Relaxed structures from a DFT study of an O vacancy near the interface of amorphous HfO2 on amorphous InGa3Zn2O8

They can include metastable forms and reference structures, such as a clean host or a free molecule. Learned potentials proposed many of the starting structures, and made any amorphous part.

A periodic cell (Ga30Hf40In10O160Zn20), relaxed in r2SCAN:
260
Lattice="11 0 0 0 11 0 0 0 25.96" pbc="T T T"
Ga 0.831 4.864 0.156
O 0.603 1.325 0.365
Ga 1.79 9.359 0.54
O 4.493 5.757 0.702
O 4.287 10.989 0.663
O 0.5 8.066 0.818
O 10.23 5.838 0.933
O 3.43 8.465 0.91
Zn 4.75 1.889 0.979
In 9.707 2.451 1.098
O 7.665 9.982 1.307
O 1.795 5.538 1.633
Zn 7.269 0.867 1.731
O 7.155 5.864 1.678
Zn 7.05 7.986 1.776
In 9.757 9.817 1.814
O 1.01 10.363 1.926
Zn 5.694 4.571 2.006
Ga 1.374 1.282 2.116
Ga 4.501 9.781 2.105
O 3.124 2.026 2.161
O 6.191 2.62 2.155
O 0.535 3.02 2.346
Ga 0.466 6.776 2.259
O 8.997 7.796 2.321
In 3.449 6.798 2.419
O 9.318 0.855 2.468
Ga 8.845 5.613 2.518
O 8.858 3.721 2.599
Zn 2.562 3.854 2.581
O 5.248 8.086 2.859
O 5.758 0.061 3.005
O 1.662 7.85 3.166
O 4.21 4.884 3.263
O 10.525 5.804 3.545
O 3.317 10.189 3.461
Zn 4.052 1.044 3.699
Zn 7.459 2.914 3.675
Ga 1.482 9.666 3.709
Ga 0.09 4.059 3.841
O 10.279 9.638 3.989
O 1.138 0.745 4.053
O 8.093 6.074 4.271
O 1.833 4.331 4.425
In 10.042 0.787 4.5
In 9.043 7.94 4.48
Ga 6.714 10.627 4.494
Ga 5.478 7.802 4.732
O 7.094 8.865 4.72
O 3.538 6.936 4.752
O 7.972 0.982 4.945
O 10.237 2.934 5.024
Ga 3.437 5.056 4.979
O 6.552 3.607 5.186
O 3.681 1.965 5.288
Ga 7.275 5.211 5.635
O 1.645 9.349 5.582
O 5.867 6.363 5.81
O 5.836 0.211 6.005
In 1.926 1.124 5.995
Ga 2.774 8.015 6.042
Zn 4.929 3.019 6.284
O 4.565 8.654 6.342
O 9.841 7.806 6.399
O 10.771 0.3 6.55
Zn 0.012 9.307 6.64
O 3.666 4.582 6.728
Ga 7.376 1.121 6.763
Ga 10.518 3.298 6.791
Ga 4.724 10.324 7.137
O 0.015 5.02 7.173
O 8.267 5.14 7.242
O 1.144 2.562 7.311
O 3.024 10.973 7.419
Zn 1.929 5.173 7.529
Ga 9.722 6.334 7.471
Zn 5.438 7.133 7.493
O 9.132 2.312 7.586
O 6.289 2.385 7.583
O 2.148 7.211 7.565
O 8.241 10.77 7.792
Ga 9.877 0.597 8.204
O 7.1 7.682 8.314
O 0.403 9.741 8.61
In 7.74 3.598 8.675
O 5.712 10.437 8.663
Ga 7.375 9.415 8.877
Ga 2.192 10.248 8.906
Zn 1.803 2.536 9.04
O 4.514 6.489 9.074
Zn 5.493 1.47 9.208
O 3.835 2.812 9.181
O 10.149 6.874 9.186
Ga 2.725 7.264 9.39
O 3.455 9.055 9.519
Ga 4.239 4.601 9.557
O 2.348 5.351 9.613
O 6.173 4.59 9.848
Ga 10.673 8.602 9.919
O 1.973 0.68 9.996
O 9.942 0.994 10.034
O 7.214 1.996 10.043
O 8.947 9.33 10.098
In 6.431 6.74 10.186
O 8.939 4.129 10.413
Ga 9.597 5.856 10.644
O 1.287 7.821 10.575
O 6.45 8.929 10.595
Ga 4.808 9.85 10.684
O 1.279 3.053 10.814
O 4.854 0.679 10.86
Ga 8.333 0.928 11.017
Zn 0.486 0.392 11.153
In 3.309 1.958 11.238
O 8.24 6.875 11.252
Ga 1.85 4.786 11.444
Zn 7.186 3.502 11.492
O 3.73 4.153 11.484
O 10.986 5.252 11.69
Ga 8.027 8.822 11.721
O 5.216 6.718 11.899
O 0.072 9.602 11.894
In 10.257 3.128 11.989
O 7.823 10.69 12.264
O 4.387 9.303 12.377
O 8.332 2.141 12.48
Ga 1.124 8.058 12.478
Ga 4.836 5.129 12.576
O 0.011 1.321 12.819
O 2.128 6.35 12.794
O 2.86 0.973 12.992
O 6.266 4.09 13.021
Zn 5.711 8.133 13.196
O 1.454 3.783 13.293
O 10.59 7.378 13.385
O 7.613 8.287 13.418
Zn 10.364 10.426 13.486
Zn 3.441 10.217 13.662
O 9.819 4.124 13.845
Hf 0.275 5.524 13.865
Hf 7.436 0.829 14.101
Hf 1.58 1.999 14.097
O 2.071 8.618 14.083
O 4.289 5.243 14.37
Zn 8.928 7.45 14.54
O 5.736 2.024 14.732
Hf 3.179 6.951 14.705
O 8.929 10.693 14.775
O 4.92 7.958 14.971
Hf 5.73 4.01 15.064
O 0.534 10.809 15.064
O 8.481 2.151 15.342
O 6.128 10.617 15.259
O 1.67 5.683 15.364
O 3.054 2.459 15.51
O 3.301 10.568 15.549
O 7.329 5.062 15.591
O 10.072 5.963 15.599
O 0.426 2.217 15.756
Hf 9.139 4.103 15.812
Hf 9.962 0.868 16.117
Hf 4.604 0.979 16.122
O 7.95 7.875 16.173
Hf 1.553 9.47 16.162
Hf 6.174 8.871 16.422
O 2.699 7.68 16.605
O 10.986 8.115 16.706
O 5.404 3.971 17.049
O 10.959 4.135 17.059
Hf 0.686 6.217 17.077
Hf 1.84 3.005 17.159
O 10.135 10.396 17.506
O 5.955 1.223 17.611
O 5.477 7.201 17.555
O 8.442 4.288 17.726
Hf 9.135 8.508 17.744
Hf 6.849 5.642 17.806
O 9.521 1.848 17.889
O 3.499 1.881 17.896
O 4.943 9.733 17.915
O 7.497 9.718 17.894
O 2.149 10.099 17.906
O 2.186 4.844 18.014
Hf 3.683 8.098 18.431
O 1.048 1.794 18.561
O 8.235 6.863 18.693
Hf 5.277 2.855 18.805
Hf 10.056 3.662 18.904
O 10.75 5.784 18.906
O 1.653 7.532 18.989
Hf 6.406 10.952 19.212
Hf 10.066 0.428 19.259
Hf 2.674 0.511 19.319
O 6.083 4.782 19.43
O 10.132 8.459 19.548
O 3.833 6.469 19.669
O 6.917 2.111 19.795
Hf 1.779 5.64 19.919
O 4.63 0.946 19.992
O 3.258 9.435 20.094
O 8.352 10.823 20.119
O 0.772 10.807 20.186
O 0.73 3.916 20.321
O 8.86 4.541 20.275
O 4.179 3.458 20.427
Hf 9.457 6.52 20.446
O 9.858 2.096 20.459
Hf 0.964 8.79 20.51
O 6.13 9.761 20.922
O 2.362 1.616 21.131
Hf 4.734 5.339 21.174
Hf 7.601 3.277 21.278
O 0.4 6.808 21.269
O 8.051 7.71 21.318
Hf 0.558 2.3 21.523
O 2.652 5.609 21.745
Hf 8.088 9.652 21.808
Hf 4.365 9.065 21.861
O 10.252 9.494 21.932
Hf 4.205 2.024 21.996
O 6.63 4.92 21.982
O 5.281 7.198 22.006
O 2.271 8.458 22.149
O 6.217 2.158 22.501
O 9.124 5.739 22.484
O 4.224 10.981 22.523
O 8.693 2.81 22.924
O 4.229 3.983 22.896
Hf 7.221 6.702 22.938
O 0.472 3.483 23.12
Hf 1.615 6.783 23.069
O 0.422 0.943 23.222
O 7.148 8.743 23.47
O 8.653 10.779 23.496
Hf 10.645 10.168 23.74
Hf 9.653 4.371 23.842
O 3.159 1.729 24.025
O 0.31 8.22 23.965
O 4.252 8.938 24.009
Hf 7.089 2.224 24.403
O 5.77 5.978 24.444
O 3.077 6.368 24.401
O 0.282 5.802 24.495
Hf 3.915 10.876 24.557
O 6.059 0.335 24.687
Hf 1.254 2.179 24.665
O 8.425 6.669 24.732
Hf 4.116 4.493 24.778
O 8.011 3.97 25.022
O 1.913 10.307 24.95
Hf 7.472 9.966 25.141
Hf 4.617 7.468 25.338
O 5.41 3.027 25.414
Hf 10.163 7.372 25.386
O 10.647 3.497 25.516
O 2.307 3.83 25.475
O 9.582 9.434 25.508
Zn 7.191 5.523 25.776
O 8.186 1.327 25.897
O 6.263 8.401 25.955

A periodic cell (Ga60Hf80In20O319Zn40, charge +2), relaxed in HSE06:
519
Lattice="11 11 0 -11 11 0 0 0 25.96" pbc="T T T"
O -4.754 8.417 0.005
O 6.25 8.402 0.004
Ga 0.842 4.851 0.155
Ga 0.852 15.876 0.16
O 0.617 1.345 0.402
O 0.633 12.385 0.431
Ga -9.211 9.382 0.563
Ga 1.778 9.37 0.554
O 4.489 5.758 0.735
O -6.698 11 0.674
O 4.27 10.996 0.669
O 4.483 16.764 0.733
O 0.485 19.1 0.83
O -0.75 5.847 0.934
O 0.463 8.102 0.864
O -7.576 8.476 0.912
O 3.411 8.464 0.915
O -0.753 16.865 0.946
Zn -6.248 12.903 0.992
Zn 4.733 12.903 0.983
In -1.264 2.446 1.11
In -1.248 13.45 1.125
O -3.285 9.966 1.29
O 7.683 9.987 1.284
O 1.796 5.513 1.653
O -3.839 5.848 1.691
Zn -3.712 11.846 1.702
Zn 7.267 11.863 1.685
O 1.797 16.524 1.662
O -3.826 16.856 1.688
Zn -3.945 7.973 1.766
Zn 7.063 7.973 1.76
In -1.226 9.804 1.828
In 9.758 9.822 1.822
O 1.025 10.378 1.947
O -9.979 10.378 1.965
Zn -5.325 15.597 2.05
Zn 5.674 15.578 2.029
Ga -6.504 9.782 2.098
Ga 4.471 9.777 2.097
Ga -9.612 12.289 2.145
O 6.19 13.617 2.146
Ga 1.395 12.298 2.168
O -7.867 13.029 2.192
O 3.137 13.046 2.205
O -4.812 13.637 2.16
Ga 0.482 6.767 2.261
Ga 0.483 17.789 2.259
O -2 18.818 2.332
O 0.564 3.02 2.404
In 3.442 6.766 2.434
O -2.019 7.776 2.362
In 3.442 17.787 2.42
Ga -2.142 5.619 2.531
O -1.658 11.861 2.494
O 9.335 11.856 2.478
O 0.594 14.04 2.485
Ga -2.111 16.618 2.506
O -2.121 3.728 2.577
O -2.089 14.731 2.582
Zn 2.577 3.847 2.681
Zn 2.559 14.865 2.717
O -5.775 8.084 2.844
O 5.201 8.07 2.861
O -5.218 11.049 2.998
O 5.751 11.048 2.997
O 1.694 18.862 3.138
O 1.697 7.825 3.179
O 4.202 15.893 3.349
O 4.193 4.908 3.361
O -0.448 5.797 3.547
O -7.663 10.176 3.484
O 3.309 10.176 3.473
Zn -3.492 13.912 3.604
Zn 7.494 13.885 3.625
O -0.43 16.82 3.559
Ga 1.475 9.644 3.713
Ga -9.497 9.659 3.734
Zn -6.947 12.022 3.703
Zn 4.049 12.023 3.69
Ga 0.107 4.065 3.879
O -0.702 9.619 3.979
Ga 0.14 15.104 3.955
O -0.73 20.64 3.999
O -9.843 11.747 4.106
O 1.134 11.741 4.086
O -2.845 17.081 4.247
O -2.864 6.043 4.312
In -1.967 7.943 4.493
Ga -4.275 10.616 4.49
Ga 6.718 10.644 4.478
In -0.937 11.796 4.516
In 10.066 11.778 4.506
In -1.969 18.964 4.481
O 1.844 4.28 4.56
O 1.86 15.411 4.648
Ga -5.576 7.833 4.698
Ga 5.458 7.832 4.697
O -3.934 8.846 4.724
O 7.074 8.884 4.701
O 3.506 17.957 4.789
O 3.499 6.888 4.905
O 7.994 11.965 4.941
O -0.792 2.945 5.03
O -2.983 11.916 4.971
Ga 3.416 5.033 5.134
O 6.522 14.55 5.125
Ga 3.506 16.115 5.111
O -0.73 14.021 5.16
O -4.33 14.58 5.153
O 3.649 12.923 5.293
O -7.304 12.991 5.275
Ga -3.82 5.171 5.559
O 1.634 9.365 5.599
Ga -3.677 16.203 5.574
O 1.59 20.275 5.593
O -5.214 6.343 5.722
O 5.976 6.432 5.748
O -5.153 11.222 5.992
O 5.855 11.226 6.006
In 1.913 12.074 6.015
In -9.08 12.257 6.011
Ga 2.737 8.029 6.101
Ga 2.778 19.026 6.086
Zn -5.907 13.923 6.161
Zn 4.973 13.886 6.202
O -6.423 8.674 6.341
O 4.552 8.681 6.334
O -1.26 7.868 6.445
O -1.335 18.894 6.477
O -0.229 0.296 6.585
O -0.24 11.268 6.56
Zn 0.008 9.288 6.678
Ga 7.421 12.139 6.746
Zn -0.009 20.291 6.684
Ga -0.578 3.374 6.789
O 4.058 4.546 6.81
Ga -3.569 12.066 6.774
O 3.713 15.575 6.939
Ga -0.464 14.264 6.953
Ga 4.739 10.345 7.125
Ga -6.284 10.357 7.122
O -2.762 16.167 7.22
O 1.031 2.631 7.299
O -0.518 5.112 7.293
O -3.108 5.183 7.283
O 1.165 13.468 7.337
Zn -5.343 7.226 7.41
Zn 5.507 7.202 7.378
O -8.002 10.985 7.373
O 3.052 10.987 7.475
O -1.958 2.306 7.556
Ga -1.913 6.608 7.619
O -4.67 13.314 7.58
O -1.9 13.259 7.619
O 6.27 13.339 7.577
Zn 1.802 16.232 7.609
O 2.137 18.186 7.582
O 1.989 7.438 7.681
O -2.728 10.72 7.798
O 8.239 10.756 7.787
Ga -2.03 17.795 7.752
O -0.059 15.779 7.955
Zn 0.885 5.874 8.235
O -3.59 7.634 8.209
Ga -1.109 11.558 8.217
Ga 9.858 11.626 8.18
O 7.282 7.61 8.284
O -5.25 10.358 8.624
In -3.292 14.6 8.648
In -3.312 3.61 8.679
Ga 4.137 4.652 8.724
O 0.414 9.843 8.714
O 5.738 10.306 8.654
O 0.398 20.656 8.659
Ga 7.418 9.416 8.848
O -6.391 6.643 8.907
O 4.449 6.672 8.879
Ga -3.574 9.387 8.857
Ga -8.843 10.285 8.875
Zn 1.748 2.611 9.007
Ga 2.201 10.371 8.984
Ga 4.257 15.642 8.978
Zn 1.84 13.576 9.084
O -7.25 13.868 9.127
O -0.811 6.884 9.199
Zn 5.498 12.49 9.186
Zn -5.549 12.562 9.191
O 3.831 13.806 9.24
O -1.032 17.849 9.312
Ga 2.756 7.384 9.43
O -4.979 15.701 9.411
Ga 2.815 18.304 9.377
O -7.575 9.109 9.502
O 2.329 5.442 9.559
O 2.546 16.378 9.643
O 3.406 9.157 9.664
O 6.043 15.605 9.677
O -9.101 11.733 9.934
Ga -0.51 16.077 9.855
Ga -0.3 8.667 10.019
O -1.129 11.943 10.035
O 9.87 11.927 10.008
Ga -0.291 19.506 10.001
In 6.202 6.649 10.096
O 8.914 9.22 10.105
O -2.061 9.3 10.127
O 1.996 11.814 10.106
O -3.857 13.103 10.119
O 7.172 13.073 10.081
In -4.673 6.65 10.229
O -2.106 15.205 10.338
O -2.116 4.149 10.427
O 0.736 14.449 10.421
O 6.458 8.732 10.508
O -4.573 8.817 10.482
O 1.296 7.793 10.606
Ga -6.169 9.854 10.604
O 1.358 18.744 10.572
Ga -1.43 5.854 10.679
Ga 4.868 9.799 10.695
O -6.238 11.678 10.722
O 1.144 3.117 10.758
O 4.966 11.611 10.812
Ga -2.723 11.954 11.008
Ga 8.313 12.017 11.02
Zn -10.554 11.355 11.101
Zn 0.426 11.393 11.118
O -2.837 6.843 11.18
In -7.744 12.965 11.193
In 3.508 12.887 11.309
Ga 1.845 4.789 11.388
Ga 1.85 15.77 11.459
O 3.54 4.002 11.65
Zn -3.679 14.515 11.567
Zn 7.274 14.554 11.558
O 0.047 16.435 11.633
O -0.012 5.3 11.693
Ga -3.052 8.82 11.684
Ga 7.961 9.025 11.685
O 3.508 14.914 11.735
O 0.062 20.521 11.822
O -5.91 6.615 11.896
O 5.195 6.575 11.854
O 0.085 9.569 11.867
In -0.672 3.134 12.073
In -0.739 14.15 12.087
O -3.327 10.702 12.203
O 7.662 10.751 12.21
O -6.494 9.338 12.325
O 4.621 9.295 12.42
Ga 4.733 4.984 12.537
Ga 1.135 8.009 12.505
O -2.604 13.111 12.489
O 8.379 13.141 12.504
Ga 1.178 18.992 12.462
Ga 4.699 16.01 12.556
O 0.004 1.243 12.78
O 2.134 6.302 12.812
O 0.013 12.275 12.781
O 2.173 17.292 12.837
O -8.176 11.924 12.92
O 7.745 7.825 12.978
O 2.877 11.884 12.978
O -4.741 15.09 12.971
O 6.199 15.061 12.982
Zn 5.796 7.941 13.18
Zn -5.318 8.051 13.172
O 1.257 14.648 13.195
O 1.279 3.679 13.336
O -0.395 7.376 13.416
O -3.405 8.247 13.361
Zn -0.583 10.407 13.481
O -0.321 18.433 13.482
Zn -0.544 21.37 13.476
Zn -7.521 10.194 13.601
Zn 3.537 10.14 13.665
O -1.277 4.194 13.829
O -1.293 15.23 13.799
Hf 0.262 16.529 13.827
Hf 0.279 5.499 13.885
O 2.13 8.598 14.046
O 2.141 19.602 14.032
Hf 1.566 1.887 14.113
Hf -3.583 11.781 14.101
Hf 7.419 11.856 14.13
Hf 1.56 12.879 14.098
O 4.326 5.221 14.365
O 4.305 16.21 14.399
Zn -2.078 7.448 14.517
Zn -2.032 18.425 14.492
Hf 3.208 6.915 14.714
O -2.037 10.685 14.722
O 8.95 10.697 14.678
O -5.263 13.011 14.72
O 5.724 13.029 14.743
Hf 3.194 17.906 14.713
O 4.988 7.906 14.925
O -6.064 7.92 14.96
O 0.606 10.857 15.048
O -10.421 10.817 15.052
Hf -5.222 15.002 15.055
Hf 5.771 15.023 15.072
O -4.847 10.6 15.264
O 6.157 10.613 15.253
O -2.528 13.129 15.325
O 1.659 16.635 15.34
O 1.691 5.676 15.372
O 8.465 13.133 15.359
O -7.668 10.548 15.506
O 3.351 10.526 15.546
O -7.982 13.396 15.497
O 2.997 13.398 15.492
O -3.638 5.055 15.607
O -0.89 5.932 15.627
O -3.645 16.053 15.594
O -0.908 16.933 15.605
O 0.374 2.217 15.742
O 0.351 13.271 15.694
Hf -1.828 4.082 15.837
Hf -1.829 15.074 15.82
O 7.989 7.994 16.033
O -3.016 7.888 16.148
Hf -9.397 9.443 16.142
Hf 9.955 11.841 16.102
Hf -1.044 11.866 16.102
Hf -6.389 11.964 16.117
Hf 4.592 11.981 16.13
Hf 1.586 9.454 16.167
Hf -4.817 8.835 16.426
Hf 6.171 8.864 16.437
O 2.752 7.695 16.586
O 2.707 18.648 16.594
O 0.025 8.102 16.704
O 0.018 19.102 16.691
O -5.574 14.942 17.031
O 5.424 14.95 17.047
Hf 1.834 2.98 17.149
O -0.025 4.11 17.081
Hf 0.696 6.189 17.094
Hf 1.818 13.995 17.138
O -0.037 15.12 17.079
Hf 0.696 17.194 17.063
O 5.51 7.173 17.534
O -0.865 10.382 17.477
O 10.12 10.373 17.476
O -5.497 7.167 17.55
O -5.041 12.195 17.608
O 5.942 12.194 17.611
O -2.541 4.261 17.736
Hf -1.849 8.489 17.74
O -2.551 15.257 17.714
Hf -1.851 19.484 17.704
Hf -4.136 5.603 17.83
Hf -4.154 16.585 17.812
O -1.462 1.819 17.877
O -6.045 9.692 17.904
O -3.497 9.679 17.894
O 4.951 9.698 17.933
O 7.493 9.668 17.898
O -8.82 10.075 17.877
O 2.164 10.092 17.892
O -1.471 12.835 17.869
O -7.487 12.868 17.878
O 3.498 12.881 17.878
O 2.191 4.82 18.009
O 2.185 15.824 18
Hf -7.305 8.066 18.436
Hf 3.698 8.064 18.445
O 1.071 1.756 18.534
O 1.048 12.758 18.513
O -2.744 17.84 18.622
O -2.745 6.838 18.685
Hf -5.718 13.817 18.808
Hf 5.273 13.827 18.811
Hf -0.93 3.63 18.924
O -0.234 5.752 18.923
Hf -0.941 14.649 18.915
O -0.235 16.767 18.907
O 1.671 7.498 18.977
O 1.671 18.51 18.986
Hf -4.582 10.924 19.206
Hf 6.398 10.923 19.212
Hf -0.917 11.417 19.236
Hf 10.069 11.392 19.244
Hf -8.314 11.487 19.305
Hf 2.668 11.501 19.314
O -4.904 15.733 19.434
O -0.853 8.425 19.541
O 6.113 15.729 19.45
O -0.865 19.443 19.519
O 3.846 6.43 19.66
O 3.841 17.428 19.655
O -4.081 13.082 19.804
O 6.905 13.081 19.802
Hf 1.785 5.609 19.922
Hf 1.778 16.618 19.912
O -6.364 11.925 19.974
O 4.616 11.932 19.981
O -7.722 9.408 20.081
O 3.259 9.406 20.088
O -2.626 10.796 20.099
O 8.35 10.798 20.1
O -10.214 10.774 20.156
O 0.781 10.776 20.159
O 0.751 3.877 20.32
O -2.117 4.51 20.301
O 0.734 14.891 20.317
O -2.139 15.533 20.272
O -1.094 2.049 20.439
O -1.114 13.073 20.441
O -6.805 14.433 20.435
O 4.189 14.443 20.437
Hf -1.541 17.515 20.43
Hf -1.536 6.5 20.454
Hf 0.971 8.765 20.506
Hf 0.968 19.765 20.498
O -4.855 9.75 20.913
O 6.125 9.753 20.923
O -8.619 12.577 21.122
O 2.349 12.606 21.123
Hf 4.731 5.32 21.186
Hf 4.721 16.331 21.191
O 0.411 6.785 21.269
O -2.935 7.692 21.326
Hf -3.417 14.277 21.279
Hf 7.55 14.29 21.272
O 0.4 17.8 21.261
O -2.957 18.689 21.301
Hf 0.582 2.258 21.522
Hf 0.553 13.292 21.546
O 2.659 5.599 21.745
O 2.646 16.61 21.74
Hf -2.896 9.637 21.795
Hf 8.083 9.633 21.79
Hf -6.621 9.062 21.864
Hf 4.362 9.054 21.87
O -0.722 9.472 21.929
O -0.754 20.481 21.913
O -4.387 4.932 21.998
O -5.725 7.193 22.004
O 5.273 7.187 22.006
Hf -6.784 13.007 22
Hf 4.192 13.014 22.002
O -4.377 15.92 21.985
O 2.277 8.439 22.142
O 2.276 19.451 22.134
O -1.881 5.739 22.516
O -6.744 10.974 22.534
O 4.22 10.973 22.53
O -4.776 13.163 22.515
O 6.197 13.168 22.512
O -1.875 16.739 22.482
O -2.326 2.801 22.892
O -2.298 13.818 22.908
O -6.772 14.969 22.897
O 4.211 14.977 22.899
Hf -3.78 17.694 22.937
Hf -3.782 6.706 22.952
O 0.487 3.442 23.12
Hf 1.622 6.771 23.072
O 0.479 14.478 23.139
Hf 1.62 17.788 23.066
O 0.427 0.923 23.233
O 0.417 11.947 23.249
O -3.879 8.751 23.442
O 7.138 8.73 23.453
O -2.329 10.746 23.486
O 8.645 10.752 23.479
Hf -0.335 10.151 23.736
Hf -0.371 21.155 23.72
Hf -1.323 4.325 23.811
Hf -1.338 15.372 23.838
O 0.348 8.212 23.985
O -6.755 8.935 24.013
O 4.241 8.934 24.02
O -7.83 12.716 24.021
O 3.153 12.721 24.029
O 0.324 19.228 23.966
O 3.08 6.356 24.412
Hf -3.9 13.231 24.415
Hf 7.083 13.24 24.405
O 3.079 17.37 24.406
O 0.282 5.788 24.492
O -5.237 5.985 24.468
O 5.762 5.978 24.461
O 0.289 16.811 24.503
Hf -7.062 10.872 24.568
Hf 3.915 10.873 24.563
Hf 1.27 2.156 24.678
O -4.903 11.33 24.713
O 6.068 11.335 24.704
Hf 1.26 13.186 24.687
O -2.569 17.688 24.733
Hf 4.122 4.485 24.773
O -2.597 6.763 24.76
Hf 4.121 15.503 24.773
O -2.985 4.001 24.969
O -9.059 10.339 24.987
O 1.904 10.328 24.973
O -2.992 14.991 24.986
Hf -3.507 9.932 25.121
Hf 7.471 9.945 25.121
Hf -0.821 7.362 25.387
Hf -6.394 7.475 25.351
Hf 4.605 7.462 25.351
O -5.587 14.026 25.414
O 5.406 14.037 25.416
Hf -0.827 18.38 25.386
O -0.347 3.49 25.518
O 2.31 3.819 25.466
O -1.393 9.434 25.495
O -0.347 14.517 25.539
O 2.313 14.838 25.47
O -1.419 20.434 25.492
Zn -3.776 5.538 25.779
Zn -3.795 16.53 25.78
O -2.786 12.38 25.922
O 8.201 12.377 25.898
